Relaxed structures from a DFT study of CCC adsorbed on Al/Ir-terminated IrAl(110)

They can include metastable forms and reference structures, such as a clean host or a free molecule. Learned potentials proposed many of the starting structures, and made any amorphous part.

A slab (Al32C3Ir32), relaxed in rev-vdW-DF2 with the first 32 atoms held:
67
Lattice="10.4141 0 0 -3.4714 9.8185 0 0 0 22.5" pbc="T T F"
Ir 0.868 1.227 6
Al 3.471 1.227 6
Ir 6.075 1.227 6
Al 8.678 1.227 6
Al 0 3.682 6
Ir 2.603 3.682 6
Al 5.207 3.682 6
Ir 7.81 3.682 6
Ir -0.868 6.136 6
Al 1.736 6.136 6
Ir 4.339 6.136 6
Al 6.943 6.136 6
Al -1.736 8.591 6
Ir 0.868 8.591 6
Al 3.471 8.591 6
Ir 6.075 8.591 6
Al 0 0 8.126
Ir 2.603 0 8.126
Al 5.207 0 8.126
Ir 7.81 0 8.126
Ir -0.868 2.455 8.126
Al 1.736 2.455 8.126
Ir 4.339 2.455 8.126
Al 6.943 2.455 8.126
Al -1.736 4.909 8.126
Ir 0.868 4.909 8.126
Al 3.471 4.909 8.126
Ir 6.075 4.909 8.126
Ir -2.603 7.364 8.126
Al 0 7.364 8.126
Ir 2.603 7.364 8.126
Al 5.207 7.364 8.126
Ir 6.052 1.252 10.239
Ir 7.83 3.65 10.243
Ir 2.634 3.683 10.188
Ir -0.889 6.14 10.192
Ir 4.345 6.127 10.199
Al 1.742 6.162 10.23
Ir 0.848 8.588 10.196
Ir 6.076 8.593 10.198
Ir 0.86 1.234 10.253
Al 3.482 1.212 10.272
Al 8.668 1.225 10.286
Al -0.028 3.712 10.273
Al 5.213 3.678 10.313
Al 6.935 6.122 10.27
Al -1.745 8.579 10.27
Al 3.471 8.589 10.27
Ir 0.877 5.045 12.232
Al 1.664 2.687 12.251
Ir 6.066 4.91 12.302
Ir 2.618 7.333 12.274
Ir 7.798 7.349 12.283
Ir -0.759 9.769 12.349
Ir 4.358 9.797 12.282
Ir 4.229 2.315 12.448
Ir 9.493 2.514 12.428
Al 6.954 9.769 12.445
Al 6.883 2.449 12.544
Al -1.745 4.949 12.525
Al 5.196 7.351 12.549
Al 1.825 9.73 12.498
Al 3.499 4.906 12.551
Al 0 7.383 12.613
C 2.764 1.5 13.678
C 0.333 2.169 13.902
C 1.558 1.884 14.232

A slab (Al32C3Ir32), relaxed in rev-vdW-DF2 with the first 32 atoms held:
67
Lattice="10.4141 0 0 -3.4714 9.8185 0 0 0 22.5" pbc="T T F"
Ir 0.868 1.227 6
Al 3.471 1.227 6
Ir 6.075 1.227 6
Al 8.678 1.227 6
Al 0 3.682 6
Ir 2.603 3.682 6
Al 5.207 3.682 6
Ir 7.81 3.682 6
Ir -0.868 6.136 6
Al 1.736 6.136 6
Ir 4.339 6.136 6
Al 6.943 6.136 6
Al -1.736 8.591 6
Ir 0.868 8.591 6
Al 3.471 8.591 6
Ir 6.075 8.591 6
Al 0 0 8.126
Ir 2.603 0 8.126
Al 5.207 0 8.126
Ir 7.81 0 8.126
Ir -0.868 2.455 8.126
Al 1.736 2.455 8.126
Ir 4.339 2.455 8.126
Al 6.943 2.455 8.126
Al -1.736 4.909 8.126
Ir 0.868 4.909 8.126
Al 3.471 4.909 8.126
Ir 6.075 4.909 8.126
Ir -2.603 7.364 8.126
Al 0 7.364 8.126
Ir 2.603 7.364 8.126
Al 5.207 7.364 8.126
Ir 0.867 1.227 10.206
Ir 6.075 1.227 10.191
Ir 2.552 3.718 10.237
Ir 7.805 3.674 10.187
Ir 4.34 6.136 10.206
Ir 0.873 8.598 10.187
Ir 6.126 8.555 10.237
Al 3.473 1.248 10.257
Al 8.677 1.207 10.258
Al -0.008 3.668 10.281
Al 5.188 3.674 10.258
Ir -0.868 6.137 10.253
Al 1.746 6.149 10.282
Al 6.933 6.124 10.281
Al -1.727 8.605 10.282
Al 3.49 8.6 10.257
Ir 2.633 0.045 12.271
Ir 7.806 0.003 12.275
Ir 9.518 2.412 12.272
Ir 4.344 2.451 12.275
Ir 6.044 4.869 12.272
Ir 2.637 7.407 12.271
Al 8.598 4.795 12.381
Al 0.084 7.482 12.391
Al 10.402 0.021 12.526
Al 1.747 2.437 12.529
Ir 0.913 4.881 12.454
Al 3.494 4.905 12.527
Al 5.187 7.368 12.528
Ir 7.77 7.397 12.454
Al 5.233 0.036 12.578
Al 6.917 2.418 12.577
C 0.088 5.501 14.007
C -1.785 6.826 14.007
C -0.833 6.185 14.671

A slab (Al32C3Ir32), relaxed in rev-vdW-DF2 with the first 32 atoms held:
67
Lattice="10.4141 0 0 -3.4714 9.8185 0 0 0 22.5" pbc="T T F"
Ir 0.868 1.227 6
Al 3.471 1.227 6
Ir 6.075 1.227 6
Al 8.678 1.227 6
Al 0 3.682 6
Ir 2.603 3.682 6
Al 5.207 3.682 6
Ir 7.81 3.682 6
Ir -0.868 6.136 6
Al 1.736 6.136 6
Ir 4.339 6.136 6
Al 6.943 6.136 6
Al -1.736 8.591 6
Ir 0.868 8.591 6
Al 3.471 8.591 6
Ir 6.075 8.591 6
Al 0 0 8.126
Ir 2.603 0 8.126
Al 5.207 0 8.126
Ir 7.81 0 8.126
Ir -0.868 2.455 8.126
Al 1.736 2.455 8.126
Ir 4.339 2.455 8.126
Al 6.943 2.455 8.126
Al -1.736 4.909 8.126
Ir 0.868 4.909 8.126
Al 3.471 4.909 8.126
Ir 6.075 4.909 8.126
Ir -2.603 7.364 8.126
Al 0 7.364 8.126
Ir 2.603 7.364 8.126
Al 5.207 7.364 8.126
Ir 0.887 1.231 10.196
Ir 6.073 1.225 10.198
Al -0.007 3.657 10.231
Ir 2.624 3.678 10.193
Ir 7.804 3.691 10.2
Ir -0.9 6.136 10.188
Ir 4.319 6.168 10.243
Ir 6.097 8.566 10.239
Al 3.48 1.24 10.27
Al 8.678 1.229 10.271
Al 5.214 3.696 10.27
Al 1.763 6.106 10.272
Al 6.936 6.14 10.313
Al -1.748 8.607 10.272
Ir 0.875 8.585 10.251
Al 3.481 8.593 10.287
Ir 0.858 4.776 12.233
Al 0.069 7.136 12.247
Ir 2.493 0.047 12.349
Ir 7.79 0.021 12.283
Ir 4.351 2.469 12.283
Ir 9.531 2.485 12.276
Ir 6.082 4.907 12.303
Al 5.194 0.049 12.446
Ir 2.654 7.301 12.428
Ir -2.494 7.502 12.448
Al 10.324 0.088 12.498
Al 6.953 2.466 12.548
Al 3.48 4.869 12.526
Al 5.265 7.369 12.546
Al 1.735 2.435 12.609
Al 8.649 4.912 12.55
C -1.028 8.317 13.681
C 1.402 7.643 13.9
C 0.178 7.93 14.233

A slab (Al32C3Ir32), relaxed in rev-vdW-DF2 with the first 32 atoms held:
67
Lattice="10.4141 0 0 -3.4714 9.8185 0 0 0 22.5" pbc="T T F"
Ir 0.868 1.227 6
Al 3.471 1.227 6
Ir 6.075 1.227 6
Al 8.678 1.227 6
Al 0 3.682 6
Ir 2.603 3.682 6
Al 5.207 3.682 6
Ir 7.81 3.682 6
Ir -0.868 6.136 6
Al 1.736 6.136 6
Ir 4.339 6.136 6
Al 6.943 6.136 6
Al -1.736 8.591 6
Ir 0.868 8.591 6
Al 3.471 8.591 6
Ir 6.075 8.591 6
Al 0 0 8.126
Ir 2.603 0 8.126
Al 5.207 0 8.126
Ir 7.81 0 8.126
Ir -0.868 2.455 8.126
Al 1.736 2.455 8.126
Ir 4.339 2.455 8.126
Al 6.943 2.455 8.126
Al -1.736 4.909 8.126
Ir 0.868 4.909 8.126
Al 3.471 4.909 8.126
Ir 6.075 4.909 8.126
Ir -2.603 7.364 8.126
Al 0 7.364 8.126
Ir 2.603 7.364 8.126
Al 5.207 7.364 8.126
Ir 0.899 1.205 10.202
Ir 6.046 1.228 10.221
Al 8.699 1.219 10.248
Al 0.015 3.665 10.248
Ir 2.642 3.669 10.233
Al 5.204 3.655 10.236
Ir 7.846 3.657 10.162
Al 6.967 6.148 10.236
Ir -0.878 6.163 10.221
Ir 0.848 8.606 10.207
Ir 6.1 8.559 10.233
Al 3.483 1.233 10.319
Al 1.734 6.146 10.25
Ir 4.368 6.116 10.269
Al -1.736 8.579 10.317
Al 3.461 8.589 10.251
Ir 7.846 0.003 12.243
Ir 6.372 4.699 12.19
Ir 0.876 4.875 12.243
Ir -0.775 2.389 12.272
Ir 2.547 7.403 12.258
Ir -0.853 9.806 12.322
Ir 4.542 2.531 12.435
Ir 7.806 7.148 12.435
Al 5.24 0.033 12.54
Al 1.808 2.451 12.499
Al 3.31 5.011 12.525
Al -0.022 7.32 12.542
Al 5.055 7.481 12.523
Al -3.444 9.751 12.499
Al 7.113 2.337 12.577
Al -1.568 4.788 12.576
C 4.778 4.239 13.685
C 6.275 6.356 13.684
C 5.539 5.289 14.086

A slab (Al32C3Ir32), relaxed in rev-vdW-DF2 with the first 32 atoms held:
67
Lattice="10.4141 0 0 -3.4714 9.8185 0 0 0 22.5" pbc="T T F"
Ir 0.868 1.227 6
Al 3.471 1.227 6
Ir 6.075 1.227 6
Al 8.678 1.227 6
Al 0 3.682 6
Ir 2.603 3.682 6
Al 5.207 3.682 6
Ir 7.81 3.682 6
Ir -0.868 6.136 6
Al 1.736 6.136 6
Ir 4.339 6.136 6
Al 6.943 6.136 6
Al -1.736 8.591 6
Ir 0.868 8.591 6
Al 3.471 8.591 6
Ir 6.075 8.591 6
Al 0 0 8.126
Ir 2.603 0 8.126
Al 5.207 0 8.126
Ir 7.81 0 8.126
Ir -0.868 2.455 8.126
Al 1.736 2.455 8.126
Ir 4.339 2.455 8.126
Al 6.943 2.455 8.126
Al -1.736 4.909 8.126
Ir 0.868 4.909 8.126
Al 3.471 4.909 8.126
Ir 6.075 4.909 8.126
Ir -2.603 7.364 8.126
Al 0 7.364 8.126
Ir 2.603 7.364 8.126
Al 5.207 7.364 8.126
Ir 0.868 1.227 10.192
Ir 6.075 1.227 10.207
Ir 2.598 3.674 10.187
Ir 7.759 3.718 10.238
Ir -0.868 6.136 10.207
Ir 0.919 8.555 10.238
Ir 6.08 8.599 10.187
Al 3.47 1.207 10.258
Al 8.68 1.248 10.258
Al -0.019 3.674 10.258
Al 5.198 3.668 10.282
Al 1.725 6.123 10.282
Ir 4.339 6.136 10.252
Al 6.953 6.15 10.281
Al -1.717 8.6 10.258
Al 3.48 8.605 10.281
Ir 2.599 0.003 12.276
Ir 7.84 0.044 12.272
Ir 4.31 2.411 12.272
Ir -0.863 2.451 12.276
Ir 0.836 4.867 12.272
Ir -2.572 7.406 12.272
Al 3.39 4.794 12.385
Al 5.289 7.479 12.385
Al 5.196 0.018 12.528
Al 6.954 2.436 12.528
Al -1.715 4.905 12.528
Ir 6.117 4.88 12.454
Al -0.021 7.368 12.528
Ir 2.562 7.393 12.454
Al 0.026 0.036 12.578
Al 1.71 2.418 12.578
C 5.274 5.476 14.007
C 3.405 6.798 14.007
C 4.34 6.137 14.676
